Relaxed point defects in BiSbSe3 (Pnma)

Each is one defect in a periodic cell, named by the atoms that it adds and removes. Nearby atoms may have rearranged, and its site needn't be the most stable one. Unless it was free, the lattice is the bulk crystal's, which may come from another functional.

One interstitial H atom (Bi12HSb12Se36, charge +1), loosely relaxed in r2SCAN+rVV10:
61
Lattice="0 0 11.5781 11.9024 0 0 0 12.1959 0" pbc="T T T"
Sb 7.75 3.131 0.44
Sb 7.737 11.137 0.467
Se 1.541 3.041 0.619
Se 1.512 7.091 0.633
Sb 7.762 7.134 0.618
Se 1.533 11.132 0.624
Se 5.334 3.089 1.448
Se 5.301 7.116 1.492
Se 5.326 11.182 1.481
Bi 0.185 1.004 1.936
Bi 0.098 5.068 1.912
Bi 0.093 9.138 1.916
Se 8.521 1.03 2.181
Se 8.471 5.083 2.282
Se 8.458 9.164 2.301
Se 2.523 1.023 3.534
Se 2.483 5.091 3.532
Se 2.481 9.147 3.537
Bi 6.186 1.078 3.565
Bi 6.041 5.108 3.895
Bi 6.024 9.226 3.912
Se 11.237 3.049 4.273
Se 11.237 7.122 4.284
Se 11.237 11.2 4.271
Se 7.426 3.069 5.143
Se 7.453 7.167 5.136
Sb 1.742 3.089 5.236
Sb 1.74 11.155 5.246
Se 7.361 11.289 5.18
Sb 1.74 7.12 5.283
Sb 10.109 1.037 6.299
Sb 10.118 5.114 6.286
Sb 10.108 9.163 6.284
Se 4.522 0.953 6.449
Se 4.44 5.044 6.441
Se 4.427 9.108 6.46
Se 0.609 1.024 7.311
H 3.324 1.145 7.325
Se 0.631 5.09 7.269
Se 0.625 9.16 7.26
Bi 5.845 7.086 7.678
Bi 5.904 3.099 7.821
Bi 5.852 11.058 7.905
Se 9.392 3.073 8.03
Se 9.404 7.133 8.028
Se 9.388 11.187 8.032
Se 3.459 3.065 9.317
Se 3.439 7.122 9.312
Se 3.434 11.166 9.358
Bi 11.781 3.073 9.634
Bi 11.787 7.145 9.627
Bi 11.767 11.212 9.635
Se 6.61 1.014 10.068
Se 6.609 5.089 10.057
Se 6.594 9.126 10.09
Se 10.383 1.061 10.939
Se 10.377 5.13 10.93
Se 10.369 9.179 10.933
Sb 4.19 1.034 11.077
Sb 4.179 5.122 11.054
Sb 4.169 9.093 11.095

One interstitial H atom (Bi12HSb12Se36, charge -1), loosely relaxed in r2SCAN+rVV10:
61
Lattice="0 0 11.5781 11.9024 0 0 0 12.1959 0" pbc="T T T"
Sb 7.7 7.148 0.529
Sb 7.698 11.186 0.538
Se 1.587 3.032 0.555
Sb 7.789 3.067 0.594
Se 1.49 7.085 0.601
Se 1.488 11.172 0.623
Se 5.335 3.052 1.506
H 10.641 3.109 1.503
Se 5.278 7.128 1.505
Se 5.282 11.183 1.524
Bi 11.897 1.145 1.77
Bi 11.63 4.745 1.766
Bi 0.117 9.101 1.838
Se 8.461 0.997 2.289
Se 8.427 5.126 2.291
Se 8.455 9.153 2.273
Se 2.499 1.039 3.493
Se 2.503 5.057 3.484
Se 2.507 9.142 3.5
Bi 6.026 1.046 3.873
Bi 5.956 5.11 3.914
Bi 6.052 9.181 3.881
Se 11.258 7.099 4.294
Se 11.262 11.215 4.284
Se 11.312 3.036 4.403
Se 7.451 3.103 5.132
Se 7.449 7.14 5.138
Sb 1.874 3.068 5.215
Sb 1.791 7.064 5.192
Sb 1.78 11.182 5.208
Se 7.459 11.223 5.153
Sb 10.176 1.005 6.27
Sb 10.18 5.117 6.29
Sb 10.172 9.139 6.259
Se 4.462 0.981 6.458
Se 4.471 5.055 6.483
Se 4.453 9.106 6.453
Se 0.664 0.998 7.323
Se 0.682 5.11 7.306
Se 0.672 9.162 7.265
Bi 5.882 3.011 7.751
Bi 5.904 7.11 7.759
Bi 5.851 11.146 7.762
Se 9.431 3.058 8.013
Se 9.429 7.146 8.025
Se 9.422 11.165 8.02
Se 3.471 3.049 9.314
Se 3.47 7.096 9.306
Se 3.441 11.181 9.323
Bi 11.828 3.057 9.529
Bi 11.805 11.167 9.594
Bi 11.865 7.178 9.665
Se 6.619 1.012 10.08
Se 6.624 5.075 10.08
Se 6.572 9.149 10.101
Se 10.365 5.14 10.818
Se 10.384 1.04 10.859
Se 10.354 9.169 10.931
Sb 4.203 0.998 11.071
Sb 4.209 5.068 11.066
Sb 4.121 9.1 11.074

One Se vacancy (Bi12Sb12Se35, charge +2), loosely relaxed in r2SCAN+rVV10:
59
Lattice="0 0 11.5781 11.9024 0 0 0 12.1959 0" pbc="T T T"
Sb 7.68 3.062 0.5
Sb 7.724 7.122 0.508
Sb 7.678 11.183 0.493
Se 1.524 7.096 0.735
Se 1.481 11.243 0.742
Se 1.497 2.928 0.766
Se 5.296 3.047 1.53
Se 5.316 7.121 1.515
Se 5.287 11.183 1.52
Bi 11.699 0.997 1.698
Bi 0.071 5.03 1.982
Bi 0.051 9.167 1.97
Se 8.503 1.014 2.235
Se 8.493 5.075 2.24
Se 8.493 9.154 2.235
Se 2.492 5.075 3.537
Se 2.483 9.142 3.516
Bi 6.123 5.102 3.843
Bi 6.163 1.042 3.89
Bi 6.124 9.166 3.851
Se 11.307 3.01 4.317
Se 11.278 7.116 4.278
Se 11.291 11.222 4.307
Se 7.513 3.089 5.193
Sb 1.844 7.11 5.16
Se 7.485 7.144 5.182
Se 7.51 11.204 5.19
Sb 1.706 10.95 5.428
Sb 1.713 3.267 5.465
Sb 10.123 5.111 6.24
Sb 10.122 9.164 6.235
Se 4.362 0.982 6.328
Sb 10.162 1.042 6.325
Se 4.421 5.047 6.405
Se 4.417 9.106 6.403
Se 0.72 5.051 7.183
Se 0.721 9.206 7.181
Se 0.668 1.029 7.346
Bi 5.761 2.996 7.696
Bi 5.799 7.087 7.745
Bi 5.754 11.18 7.698
Se 9.478 3.102 8.047
Se 9.569 7.124 8.003
Se 9.472 11.149 8.036
Se 3.382 3.044 9.332
Se 3.415 7.11 9.335
Se 3.379 11.177 9.335
Bi 11.861 3.077 9.6
Bi 11.856 11.183 9.596
Bi 11.889 7.128 9.832
Se 6.565 1.008 10.057
Se 6.58 5.063 10.055
Se 6.581 9.151 10.059
Se 10.343 1.054 10.806
Se 10.419 5.129 10.942
Se 10.418 9.162 10.934
Sb 4.157 0.999 11.06
Sb 4.179 5.071 11.065
Sb 4.184 9.128 11.078

One Se vacancy (Bi12Sb12Se35), relaxed in r2SCAN+rVV10:
59
Lattice="0 0 11.5781 11.9024 0 0 0 12.1959 0" pbc="T T T"
Sb 7.698 3.034 0.467
Sb 7.685 7.113 0.47
Sb 7.717 11.185 0.456
Se 1.54 3.106 0.637
Se 1.526 7.106 0.674
Se 1.634 11.194 0.797
Se 5.293 11.172 1.447
Se 5.291 3.069 1.469
Se 5.286 7.136 1.492
Bi 0.064 5.088 1.916
Bi 0.136 9.189 1.977
Se 8.472 1.008 2.201
Se 8.458 5.091 2.207
Se 8.472 9.157 2.212
Bi 0.497 1.161 2.383
Se 2.45 4.99 3.494
Se 2.476 9.03 3.611
Bi 6.136 1.046 3.78
Bi 6.089 5.122 3.824
Bi 6.105 9.179 3.804
Se 11.116 3.096 4.259
Se 11.24 7.085 4.323
Se 11.29 11.21 4.302
Sb 1.699 2.769 4.909
Se 7.468 3.081 5.125
Se 7.471 7.157 5.143
Se 7.494 11.231 5.131
Sb 1.744 6.901 5.308
Sb 1.695 10.879 5.44
Se 4.37 0.982 6.326
Sb 10.106 9.213 6.341
Sb 10.126 1.033 6.403
Se 4.403 5.048 6.378
Sb 10.145 5.159 6.36
Se 4.435 9.134 6.397
Se 0.701 9.167 7.239
Se 0.656 1.027 7.299
Se 0.646 5.079 7.32
Bi 5.768 3.002 7.642
Bi 5.788 7.075 7.725
Bi 5.802 11.185 7.657
Se 9.374 3.075 8.076
Se 9.454 7.228 8.068
Se 9.474 11.182 8.125
Se 3.395 3.055 9.279
Se 3.392 7.12 9.295
Se 3.411 11.202 9.286
Bi 11.767 3.021 9.663
Bi 11.872 7.107 9.719
Bi 11.892 11.28 9.832
Se 6.583 1.032 10.041
Se 6.574 5.087 10.034
Se 6.569 9.155 10.013
Se 10.375 5.154 10.906
Sb 4.162 1.025 11.01
Se 10.435 1.052 11.046
Sb 4.147 5.062 11.022
Sb 4.165 9.179 11.041
Se 10.45 9.216 10.98

One Se vacancy (Bi12Sb12Se35, charge +1, atomic moments summing to 0.6 μB), relaxed in r2SCAN+rVV10:
59
Lattice="0 0 11.5781 11.9024 0 0 0 12.1959 0" pbc="T T T"
Sb 7.729 3.121 0.476
Sb 7.736 11.168 0.496
Se 1.581 3.047 0.633
Sb 7.746 7.115 0.578
Se 1.588 11.105 0.626
Se 1.53 7.077 0.653
Se 5.263 7.146 1.39
Se 5.307 3.108 1.455
Se 5.314 11.165 1.478
Bi 0.278 0.992 1.947
Bi 0.112 5.053 1.938
Bi 0.122 9.128 1.941
Se 8.449 1.032 2.231
Se 8.452 5.109 2.282
Se 8.46 9.14 2.291
Bi 6.06 1.06 3.566
Se 2.475 5.073 3.582
Se 2.486 9.135 3.584
Se 2.617 1.008 3.661
Bi 6 5.092 3.898
Bi 6.028 9.201 3.876
Se 11.27 3.027 4.294
Se 11.253 7.11 4.323
Se 11.279 11.191 4.299
Se 7.392 3.046 5.099
Se 7.454 7.146 5.122
Se 7.318 11.307 5.148
Sb 1.752 3.068 5.334
Sb 1.764 7.101 5.317
Sb 1.759 11.13 5.34
Sb 10.104 1.014 6.304
Sb 10.106 5.095 6.306
Sb 10.101 9.139 6.304
Se 4.464 4.985 6.458
Se 4.488 9.164 6.475
Se 0.597 1.009 7.332
Se 0.612 5.07 7.307
Se 0.607 9.153 7.305
Bi 5.866 7.079 7.644
Bi 5.924 2.953 7.77
Bi 5.958 11.174 7.843
Se 9.402 7.114 8.046
Se 9.366 3.038 8.053
Se 9.362 11.182 8.051
Se 3.449 2.989 9.213
Se 3.454 11.272 9.204
Se 3.435 7.111 9.266
Bi 11.766 3.052 9.652
Bi 11.795 7.129 9.668
Bi 11.774 11.198 9.674
Se 6.619 5.049 10.004
Se 6.621 9.181 9.983
Se 6.644 1.021 10.131
Sb 4.164 1.019 10.988
Se 10.408 1.041 11.025
Sb 4.178 5.08 10.968
Se 10.378 5.114 10.954
Sb 4.193 9.12 10.976
Se 10.377 9.169 10.96

Bi in place of one Sb atom (Bi13Sb11Se36, charge +2), relaxed in r2SCAN+rVV10:
60
Lattice="0 0 11.5781 11.9024 0 0 0 12.1959 0" pbc="T T T"
Bi 3.737 1.376 0.07
Sb 7.736 7.099 0.417
Se 1.521 11.193 0.536
Se 1.4 3.009 0.625
Sb 7.716 3.05 0.642
Se 1.536 7.09 0.627
Sb 7.721 11.138 0.565
Se 5.333 7.103 1.49
Se 5.277 3.155 1.64
Se 5.297 11.154 1.592
Bi 0.021 0.972 1.944
Bi 0.164 9.153 1.918
Bi 0.075 5.149 1.989
Se 8.495 9.107 2.228
Se 8.458 1.031 2.318
Se 8.471 4.974 2.262
Se 2.462 1.005 3.47
Se 2.494 5.069 3.515
Se 2.526 9.149 3.499
Bi 6.072 9.074 3.758
Bi 6.032 1.072 3.865
Bi 6.06 5.107 4.027
Se 11.257 3.045 4.244
Se 11.281 7.126 4.215
Se 11.268 11.17 4.253
Se 7.545 11.175 4.969
Sb 1.765 3.049 5.233
Se 7.529 7.118 5.153
Sb 1.784 11.155 5.238
Se 7.416 3.054 5.251
Sb 1.785 7.109 5.25
Sb 10.166 1.055 6.24
Sb 10.133 5.118 6.297
Sb 10.175 9.16 6.297
Se 4.433 0.862 6.413
Se 4.457 9.069 6.392
Se 4.425 5.018 6.5
Se 0.665 5.083 7.23
Se 0.697 9.156 7.247
Se 0.652 1.012 7.259
Bi 6.086 11.05 7.347
Bi 5.723 2.925 7.814
Bi 5.866 7.064 7.761
Se 9.397 3.068 7.995
Se 9.444 7.132 8.031
Se 9.384 11.18 7.967
Se 3.464 7.212 9.305
Se 3.326 3.113 9.392
Bi 11.744 3.067 9.567
Bi 11.826 7.141 9.643
Bi 11.692 11.233 9.632
Se 4.052 11.512 9.574
Se 6.052 0.591 10.014
Se 6.561 5.061 10.061
Se 6.718 9.082 10.161
Se 10.287 1.068 10.896
Se 10.4 5.133 10.917
Se 10.381 9.17 10.923
Sb 4.114 5.213 10.983
Sb 4.336 9.161 11.224

Bi in place of one Sb atom (Bi25Sb23Se72), relaxed in r2SCAN+rVV10:
120
Lattice="-11.9024 0 11.5781 11.9024 0 11.5781 0 12.1959 11.5781" pbc="T T T"
Bi 0.107 1.022 1.937
Se 2.5 1.012 3.534
Se -0.649 3.047 4.292
Sb 1.769 3.044 5.273
Sb -1.782 1.02 6.303
Se 4.419 1.013 6.442
Se 0.633 1.016 7.288
Se 0.632 5.082 7.285
Se -2.511 3.053 8.044
Se 3.4 3.112 9.304
Bi -0.122 3.042 9.637
Bi -0.119 7.106 9.644
Se -5.312 1.014 10.082
Se 6.616 1.012 10.064
Se -5.309 5.073 10.082
Se -1.528 1.01 10.933
Se -1.518 5.075 10.939
Se -1.522 9.141 10.935
Sb 4.16 5.092 11.046
Sb -7.726 1.009 11.066
Bi 4.118 1.006 11.136
Sb 7.713 3.045 12.074
Sb -4.184 3.053 12.1
Sb -4.184 7.118 12.1
Se 1.504 3.041 12.22
Se 1.508 7.122 12.224
Se 1.51 11.185 12.222
Se -6.6 3.046 13.082
Se 5.304 3.06 13.089
Se 5.304 7.12 13.086
Bi 0.086 1.023 13.521
Bi 0.109 5.092 13.522
Bi 0.103 9.157 13.515
Se -3.453 1.015 13.838
Se 8.45 1.017 13.82
Se -3.442 5.078 13.835
Se 8.447 5.076 13.825
Se -3.455 9.151 13.826
Se 2.491 1.012 15.107
Se -9.406 5.076 15.109
Se 2.5 5.077 15.111
Se 2.497 9.144 15.109
Bi -5.842 1.02 15.439
Bi 6.066 1.022 15.43
Bi -5.838 5.084 15.432
Bi 6.069 5.096 15.436
Bi -5.832 9.142 15.437
Bi 6.065 9.154 15.43
Se -0.648 3.048 15.87
Se -0.647 7.107 15.861
Se -0.65 11.176 15.87
Se -4.45 3.044 16.742
Se 7.461 3.05 16.729
Se -4.435 7.11 16.732
Se 7.468 7.116 16.731
Se -4.441 11.179 16.729
Sb 1.769 3.043 16.853
Sb -10.134 7.107 16.851
Sb 1.768 7.112 16.851
Sb 1.768 11.173 16.851
Sb -1.782 1.019 17.888
Sb -1.78 5.08 17.888
Sb 10.12 5.086 17.881
Sb -1.784 9.148 17.88
Se 4.431 1.013 18.006
Se -7.468 5.09 17.996
Se 4.431 5.076 18.008
Se -7.471 9.147 18.009
Se 4.435 9.13 17.996
Se 0.637 1.017 18.867
Se 0.638 5.082 18.865
Se 0.631 9.146 18.863
Bi -6.094 3.041 19.325
Bi 5.828 3.038 19.309
Bi -6.071 7.108 19.304
Bi 5.832 7.102 19.304
Bi -6.074 11.173 19.31
Bi 5.806 11.168 19.327
Se -2.509 3.051 19.628
Se -2.51 7.115 19.626
Se 9.392 7.116 19.626
Se -2.513 11.179 19.622
Se 3.439 3.045 20.907
Se -8.466 7.126 20.9
Se 3.435 7.094 20.899
Se 3.401 11.107 20.885
Se -8.464 11.177 20.907
Bi -0.116 3.043 21.219
Bi -0.12 7.107 21.222
Bi -0.124 11.171 21.215
Se -5.318 5.087 21.659
Se -5.311 9.149 21.661
Se 6.585 9.138 21.66
Se -1.514 1.01 22.515
Se -1.522 5.073 22.514
Se -1.518 9.14 22.518
Sb 4.18 5.067 22.647
Sb -7.724 9.144 22.648
Sb 4.161 9.112 22.625
Sb -4.186 7.122 23.679
Sb -4.185 11.185 23.676
Sb 7.713 11.194 23.652
Se 1.51 3.053 23.799
Se 1.508 7.116 23.802
Se 1.504 11.2 23.797
Se 5.306 7.107 24.665
Se -6.6 11.181 24.659
Se 5.305 11.163 24.668
Bi 0.103 5.083 25.094
Bi 0.111 9.149 25.1
Se -3.441 9.151 25.412
Se 2.501 9.144 26.69
Se -0.647 7.118 27.439
Se -0.647 11.175 27.448
Se -4.45 11.181 28.321
Sb 1.768 11.174 28.432
Sb -1.781 9.154 29.466
Se 0.638 9.146 30.443
Se -2.509 11.181 31.206
Bi -0.115 11.17 32.798

One Sb vacancy (Bi12Sb11Se36, charge -3), relaxed in r2SCAN+rVV10:
59
Lattice="0 0 11.5781 11.9024 0 0 0 12.1959 0" pbc="T T T"
Sb 7.558 2.933 0.316
Sb 7.567 11.345 0.333
Se 1.534 3.002 0.673
Se 1.513 7.056 0.685
Sb 7.816 7.14 0.668
Se 1.53 11.108 0.68
Se 5.304 3.103 1.611
Se 5.402 7.144 1.61
Se 5.305 11.186 1.604
Bi 0.088 0.973 1.908
Bi 0.055 5.016 1.919
Bi 0.055 9.114 1.93
Se 8.462 1.044 2.164
Se 8.619 5.125 2.262
Se 8.607 9.151 2.271
Se 2.464 0.99 3.527
Se 2.456 5.064 3.528
Se 2.464 9.112 3.53
Bi 6.133 1.053 3.815
Bi 6.226 5.062 3.753
Bi 6.208 9.23 3.76
Se 11.232 3.02 4.295
Se 11.255 7.095 4.347
Se 11.241 11.168 4.298
Se 7.484 3.049 5.231
Se 7.545 7.171 5.229
Se 7.485 11.27 5.222
Sb 1.755 3.006 5.261
Sb 1.783 7.07 5.281
Sb 1.761 11.139 5.265
Sb 10.099 1.006 6.345
Se 4.454 5.08 6.337
Sb 10.114 5.085 6.315
Sb 10.125 9.13 6.309
Se 4.338 1.009 6.408
Se 4.46 9.143 6.352
Se 0.659 1.003 7.265
Se 0.652 5.055 7.272
Se 0.661 9.142 7.274
Bi 5.844 7.111 7.614
Bi 5.633 3.033 7.829
Bi 5.648 11.196 7.823
Se 9.454 3.042 8.079
Se 9.478 7.107 8.073
Se 9.458 11.165 8.08
Se 3.394 7.135 9.288
Se 3.3 3.135 9.356
Se 3.316 11.159 9.358
Bi 11.9 3.066 9.618
Bi 11.895 7.12 9.649
Bi 0.002 11.176 9.625
Se 6.553 5.078 10.019
Se 6.551 9.192 10.022
Se 6.504 1.036 10.239
Se 10.463 1.031 10.911
Se 10.434 5.101 10.89
Sb 4.107 9.236 10.948
Se 10.437 9.161 10.899
Sb 4.112 5.043 10.952

One Sb vacancy (Bi12Sb11Se36, charge -1), relaxed in r2SCAN+rVV10:
59
Lattice="0 0 11.5781 11.9024 0 0 0 12.1959 0" pbc="T T T"
Sb 7.701 7.149 0.505
Se 1.589 3.054 0.568
Sb 7.771 3.069 0.564
Se 1.518 7.125 0.614
Se 1.518 11.149 0.615
Sb 7.544 11.219 0.618
Se 5.308 7.07 1.526
Se 5.384 3.103 1.613
Se 5.206 11.214 1.672
Bi 0.043 9.161 1.844
Bi 0.161 1.035 1.871
Bi 0.152 5.061 1.876
Se 8.46 9.22 2.243
Se 8.474 0.996 2.3
Se 8.544 5.14 2.269
Se 2.5 1.036 3.513
Se 2.501 5.116 3.516
Se 2.429 9.161 3.503
Bi 6.123 5.118 3.816
Bi 6.062 0.988 3.868
Bi 6.044 9.192 3.859
Se 11.248 3.076 4.245
Se 11.23 7.13 4.293
Se 11.236 11.227 4.262
Se 7.522 3.078 5.132
Sb 1.755 3.066 5.234
Se 7.499 7.169 5.175
Sb 1.744 11.183 5.237
Se 7.408 11.209 5.216
Sb 1.753 7.146 5.251
Sb 10.134 5.144 6.241
Sb 10.132 1.035 6.261
Sb 10.096 9.172 6.268
Se 4.382 1.048 6.429
Se 4.39 9.075 6.373
Se 4.399 5.022 6.452
Se 0.653 1.051 7.246
Se 0.621 9.19 7.241
Se 0.646 5.102 7.255
Bi 5.931 3.018 7.613
Bi 5.769 7.088 7.723
Bi 5.592 11.156 7.834
Se 9.417 3.085 7.997
Se 9.434 7.144 8.014
Se 9.41 11.225 8.016
Se 3.434 6.994 9.345
Se 3.258 11.043 9.301
Bi 11.726 3.093 9.594
Bi 11.831 7.163 9.582
Bi 11.822 11.226 9.579
Se 4.19 2.316 9.909
Se 6.302 1.22 10.075
Se 6.74 5.094 10.112
Se 6.527 9.151 10.061
Se 10.372 1.073 10.91
Se 10.392 5.163 10.903
Sb 4.044 9.126 10.91
Se 10.378 9.205 10.863
Sb 4.402 4.84 11.198

One Sb vacancy (Bi12Sb11Se36, charge -2, atomic moments summing to 0.7 μB), relaxed in r2SCAN+rVV10:
59
Lattice="0 0 11.5781 11.9024 0 0 0 12.1959 0" pbc="T T T"
Sb 7.572 2.967 0.376
Sb 7.549 11.317 0.418
Sb 7.761 7.144 0.615
Se 1.553 3.01 0.656
Se 1.521 7.063 0.652
Se 1.547 11.108 0.659
Se 5.292 3.093 1.587
Se 5.37 7.146 1.599
Se 5.269 11.199 1.613
Bi 0.118 0.978 1.9
Bi 0.09 5.025 1.91
Bi 0.077 9.119 1.902
Se 8.471 1.033 2.192
Se 8.571 5.092 2.221
Se 8.56 9.184 2.236
Se 2.488 0.992 3.527
Se 2.479 5.069 3.524
Se 2.474 9.112 3.522
Bi 6.186 5.067 3.769
Bi 6.159 9.228 3.772
Bi 6.123 1.056 3.851
Se 11.248 3.025 4.284
Se 11.255 7.097 4.334
Se 11.255 11.168 4.287
Se 7.509 3.066 5.199
Se 7.546 7.164 5.173
Se 7.492 11.258 5.197
Sb 1.766 3.011 5.255
Sb 1.783 7.078 5.269
Sb 1.773 11.142 5.257
Sb 10.125 1.009 6.324
Sb 10.133 5.08 6.303
Sb 10.139 9.139 6.295
Se 4.372 1.02 6.418
Se 4.459 5.081 6.362
Se 4.467 9.146 6.364
Se 0.674 1.006 7.256
Se 0.664 5.061 7.271
Se 0.667 9.139 7.266
Bi 5.864 7.118 7.615
Bi 5.689 3.05 7.812
Bi 5.69 11.197 7.806
Se 9.464 7.109 8.049
Se 9.461 3.034 8.067
Se 9.463 11.177 8.064
Se 3.439 7.121 9.283
Se 3.363 11.167 9.344
Se 3.395 3.08 9.385
Bi 11.894 3.063 9.613
Bi 11.861 7.121 9.63
Bi 11.898 11.18 9.613
Se 6.581 9.191 10.039
Se 6.586 5.077 10.054
Se 6.382 1.031 10.307
Se 10.467 1.033 10.91
Se 10.431 5.095 10.894
Sb 4.122 9.229 10.941
Se 10.428 9.175 10.893
Sb 4.138 5.032 10.985

One Sb vacancy (Bi12Sb11Se36, charge +1), loosely relaxed in r2SCAN+rVV10:
59
Lattice="0 0 11.5781 11.9024 0 0 0 12.1959 0" pbc="T T T"
Sb 7.666 7.113 0.384
Se 1.559 3.042 0.637
Sb 7.723 3.027 0.613
Se 1.534 7.084 0.595
Se 1.542 11.126 0.633
Sb 7.727 11.215 0.618
Se 5.259 2.972 1.438
Se 5.274 7.11 1.448
Se 5.266 11.246 1.452
Bi 0.152 1.002 1.914
Bi 0.139 5.061 1.895
Bi 0.12 9.132 1.889
Se 8.401 5.016 2.225
Se 8.398 9.212 2.23
Se 8.49 1.013 2.357
Se 2.516 1.013 3.538
Se 2.493 9.12 3.543
Se 2.504 5.099 3.556
Bi 5.984 9.167 3.835
Bi 6.009 1.039 3.853
Bi 5.995 5.102 3.861
Se 11.266 3.051 4.273
Se 11.246 7.121 4.329
Se 11.261 11.184 4.269
Se 7.45 3.093 5.122
Se 7.406 7.132 5.085
Se 7.422 11.184 5.123
Sb 1.764 3.039 5.267
Sb 1.754 7.112 5.294
Sb 1.763 11.165 5.26
Sb 10.16 1.039 6.291
Sb 10.145 5.099 6.291
Sb 10.134 9.17 6.289
Se 4.452 0.99 6.418
Se 4.453 4.963 6.533
Se 4.438 9.183 6.514
Se 0.665 1.017 7.276
Se 0.648 5.094 7.295
Se 0.639 9.157 7.287
Bi 5.922 2.99 7.661
Bi 5.886 11.172 7.664
Bi 5.818 7.095 7.855
Se 9.441 3.047 8.035
Se 9.379 7.127 8.019
Se 9.419 11.214 8.031
Se 3.586 2.849 9.397
Se 3.448 7.111 9.352
Se 3.557 11.369 9.404
Bi 11.754 7.14 9.622
Bi 11.815 3.067 9.653
Bi 11.789 11.213 9.652
Se 6.626 5.093 10.094
Se 6.618 9.13 10.075
Se 4.41 0.993 10.832
Se 10.396 1.063 10.944
Se 10.371 5.107 10.932
Se 10.355 9.197 10.935
Sb 4.213 5.008 11.122
Sb 4.21 9.171 11.115

Sb in place of one Bi atom (Bi11Sb13Se36, charge +2), relaxed in r2SCAN+rVV10:
60
Lattice="0 0 11.5781 11.9024 0 0 0 12.1959 0" pbc="T T T"
Se 0.902 2.551 0.523
Sb 7.725 3.052 0.516
Sb 7.717 7.123 0.463
Sb 7.732 11.165 0.497
Se 1.444 7.016 0.702
Se 1.516 11.131 0.784
Se 5.34 3.047 1.549
Se 5.32 7.122 1.508
Se 5.333 11.19 1.498
Bi 11.723 5.028 1.934
Bi 0.009 9.091 1.865
Se 8.533 1.007 2.234
Se 8.49 5.08 2.233
Se 8.491 9.161 2.225
Sb 0.164 0.695 2.433
Se 2.415 4.968 3.355
Se 2.479 9.133 3.466
Se 2.483 0.995 3.577
Bi 6.192 1.044 3.83
Bi 6.077 5.101 3.893
Bi 6.119 9.175 3.868
Se 11.205 7.098 4.231
Se 11.22 3.01 4.295
Se 11.288 11.068 4.416
Sb 1.806 7.056 5.04
Se 7.479 3.101 5.196
Se 7.482 7.144 5.172
Se 7.528 11.2 5.199
Sb 1.755 3.09 5.252
Sb 1.824 11.012 5.369
Sb 10.09 5.192 6.204
Sb 10.14 1 6.319
Se 4.398 0.971 6.382
Se 4.369 5.072 6.383
Se 4.419 9.119 6.408
Sb 10.115 9.198 6.519
Se 0.645 5.214 7.121
Se 0.684 1.036 7.278
Se 0.714 9.156 7.316
Bi 5.707 3.022 7.719
Bi 5.788 7.089 7.723
Bi 5.808 11.175 7.683
Se 9.416 3.072 7.99
Se 9.438 7.124 8.094
Se 9.497 11.284 8.209
Bi 11.874 3.327 9.147
Se 3.354 3.069 9.353
Se 3.407 7.108 9.353
Se 3.399 11.18 9.351
Bi 11.88 7.183 9.74
Bi 0.152 11.247 9.663
Se 6.549 1.029 10.029
Se 6.562 5.079 10.076
Se 6.582 9.145 10.068
Se 10.394 5.165 10.831
Se 10.452 9.261 10.892
Sb 4.167 1.008 11.067
Se 10.925 1.448 11.079
Sb 4.168 5.112 11.09
Sb 4.187 9.136 11.11

Sb in place of one Bi atom (Bi11Sb13Se36, charge -2), loosely relaxed in r2SCAN+rVV10:
60
Lattice="0 0 11.5781 11.9024 0 0 0 12.1959 0" pbc="T T T"
Se 1.615 2.964 0.462
Sb 7.678 7.15 0.538
Se 1.538 11.09 0.538
Sb 7.787 3.046 0.604
Se 1.446 7.048 0.642
Sb 7.676 11.166 0.556
Se 5.32 3.054 1.513
Se 5.266 7.114 1.536
Se 5.254 11.181 1.543
Sb 11.596 1.525 1.575
Bi 11.682 4.67 1.8
Bi 0.12 9.144 1.803
Se 8.42 0.997 2.302
Se 8.45 5.095 2.303
Se 8.437 9.151 2.291
Se 2.484 1.061 3.506
Se 2.473 4.997 3.48
Se 2.502 9.166 3.511
Bi 5.933 1.058 3.902
Bi 5.983 5.12 3.934
Bi 6.035 9.187 3.906
Se 11.242 7.073 4.265
Se 11.234 11.211 4.355
Se 11.289 3.055 4.529
Se 7.44 3.08 5.138
Se 7.437 11.238 5.15
Sb 1.898 3.026 5.238
Sb 1.758 7.082 5.172
Se 7.45 7.152 5.165
Sb 1.77 11.217 5.216
Sb 10.18 0.981 6.292
Sb 10.169 5.118 6.296
Sb 10.164 9.18 6.272
Se 4.483 0.976 6.508
Se 4.468 5.068 6.491
Se 4.459 9.121 6.484
Se 0.673 9.133 7.26
Se 0.666 0.977 7.363
Se 0.659 5.157 7.356
Bi 5.893 3.028 7.771
Bi 5.891 7.126 7.811
Bi 5.909 11.132 7.8
Se 9.41 3.064 8.027
Se 9.398 7.163 8.068
Se 9.418 11.148 8.057
Se 3.486 3.069 9.319
Se 3.436 7.121 9.329
Se 3.473 11.201 9.324
Bi 11.835 3.095 9.467
Bi 11.809 7.175 9.672
Bi 11.883 11.12 9.672
Se 6.625 1.03 10.091
Se 6.604 5.095 10.104
Se 6.535 9.142 10.132
Se 10.366 1.084 10.836
Se 10.363 5.092 10.872
Se 10.323 9.189 10.972
Sb 4.188 1.059 11.089
Sb 4.188 5.125 11.092
Sb 4.016 9.186 11.118
